Relaxed structures from a DFT study of the aqueous cleavage of the Ga-P bond of Ga(OH)2(H2O)-PH2 (a cluster model of GaP) by HF2⁻; 3 further explicit waters

They can include metastable forms and fragments. Learned potentials proposed many of the starting structures.

The reactants' complex (2 F, 1 Ga, 13 H, 6 O and 1 P atoms, charge -1, singlet), relaxed in B3LYP-D4 in a continuum of water:
23
pbc="F F F"
O -0.494 -0.872 -0.783
Ga 1.205 0.03 -0.409
O 1.141 1.587 -1.409
O 0.82 0.657 1.384
P 3.033 -1.409 -0.446
F 0.502 -1.228 2.855
F -2.473 0.583 -0.576
O -1.479 1.975 1.367
O -0.678 -2.708 1.111
O -1.364 2.306 -2.311
H -1.338 -0.273 -0.706
H 1.815 1.592 -2.106
H -0.023 1.204 1.412
H 0.686 -0.155 2.062
H 2.941 -1.628 -1.848
H 2.25 -2.548 -0.11
H -0.612 -1.625 -0.125
H -1.373 2.884 1.047
H -1.927 1.484 0.62
H -0.109 -3.469 0.92
H -0.204 -2.193 1.831
H -1.885 1.708 -1.727
H -0.436 2.098 -2.051

The products' complex (2 F, 1 Ga, 13 H, 6 O and 1 P atoms, charge -1, singlet), relaxed in B3LYP-D4 in a continuum of water:
23
pbc="F F F"
O 0.05 0.556 -1.562
Ga -1.27 -0.596 -1.003
O -2.695 0.42 -0.432
O -1.79 1.692 1.84
P 1.534 -2.739 -3.048
F -0.678 -1.676 0.372
F -1.744 -1.804 -2.288
O -0.189 -0.441 2.766
O 0.511 2.412 0.397
O 2.099 1.036 2.141
H 0.833 0.079 -1.877
H -3.482 -0.12 -0.262
H -1.296 0.962 2.279
H -2.201 1.256 1.053
H 2.934 -2.526 -3.168
H 1.45 -2.206 -1.735
H 1.178 -1.521 -3.686
H -0.35 -0.952 1.945
H 0.67 0.013 2.601
H -0.315 2.288 0.922
H 0.4 1.773 -0.351
H 1.602 1.568 1.465
H 2.749 0.527 1.633

An intermediate (2 F, 1 Ga, 13 H, 6 O and 1 P atoms, charge -1, singlet), relaxed in B3LYP-D4 in a continuum of water:
23
pbc="F F F"
O 2.293 0.232 1.147
Ga 0.017 -0.578 -1.98
O -1.362 -0.054 -0.828
O -1.27 -0.672 1.84
P -0.22 -0.613 -4.3
F 1.417 0.507 -1.41
F 0.593 -2.222 -1.313
O 0.326 1.588 2.436
O -1.066 2.528 0.157
O 0.987 -2.23 1.388
H 1.947 -0.678 1.31
H -2.233 -0.172 -1.237
H -1.36 -0.473 0.874
H -0.817 0.12 2.198
H -1.424 -1.37 -4.25
H -0.889 0.642 -4.339
H 2.041 0.399 0.212
H 1.128 1.158 2.036
H 0.622 2.013 3.255
H -0.586 2.334 0.989
H -1.192 1.638 -0.246
H 0.157 -1.762 1.645
H 0.891 -2.335 0.416

An intermediate (2 F, 1 Ga, 13 H, 6 O and 1 P atoms, charge -1, singlet), relaxed in B3LYP-D4 in a continuum of water:
23
pbc="F F F"
O -0.927 1.154 -0.53
Ga 0.886 1.102 -0.062
O -2.504 -0.302 1.234
O 1.062 -0.713 0.598
P 2.573 1.599 -1.59
F 1.016 2.067 1.517
F -0.377 -1.392 2.445
O -1.287 -0.734 -2.435
O 0.67 -2.339 -1.451
O 0.163 0.821 3.826
H -1.207 2.035 -0.823
H -2.014 0.263 0.594
H 0.946 -1.388 -0.138
H 0.442 -1.009 1.392
H 1.956 2.809 -2.013
H 1.977 0.816 -2.617
H -1.781 -0.749 1.734
H -1.035 -0.353 -3.289
H -1.189 0.01 -1.781
H -0.068 -1.827 -1.876
H 0.282 -3.191 -1.202
H -0.064 -0.04 3.396
H 0.48 1.359 3.073

An intermediate (2 F, 1 Ga, 13 H, 6 O and 1 P atoms, charge -1, singlet), relaxed in B3LYP-D4 in a continuum of water:
23
pbc="F F F"
O 0.272 0.495 -1.321
Ga -0.82 -0.816 -0.612
O -0.522 -1.664 1.019
O -2.178 0.46 0.205
P 0.83 -2.51 -1.93
F -1.2 2.127 1.736
F -2.133 -1.556 -1.675
O -0.236 3.159 -0.456
O 0.59 0.337 2.563
O 2.434 0.566 0.427
H -0.002 1.406 -1.077
H 0.072 -2.425 0.947
H -2.91 0.004 0.65
H -1.799 1.15 0.877
H 2.217 -2.509 -1.664
H 0.877 -2.331 -3.329
H 1.743 0.519 -0.276
H 0.656 3.498 -0.293
H -0.563 2.851 0.432
H 0.209 -0.447 2.097
H -0.041 1.062 2.328
H 0.605 -3.904 -1.898
H 1.899 0.529 1.251
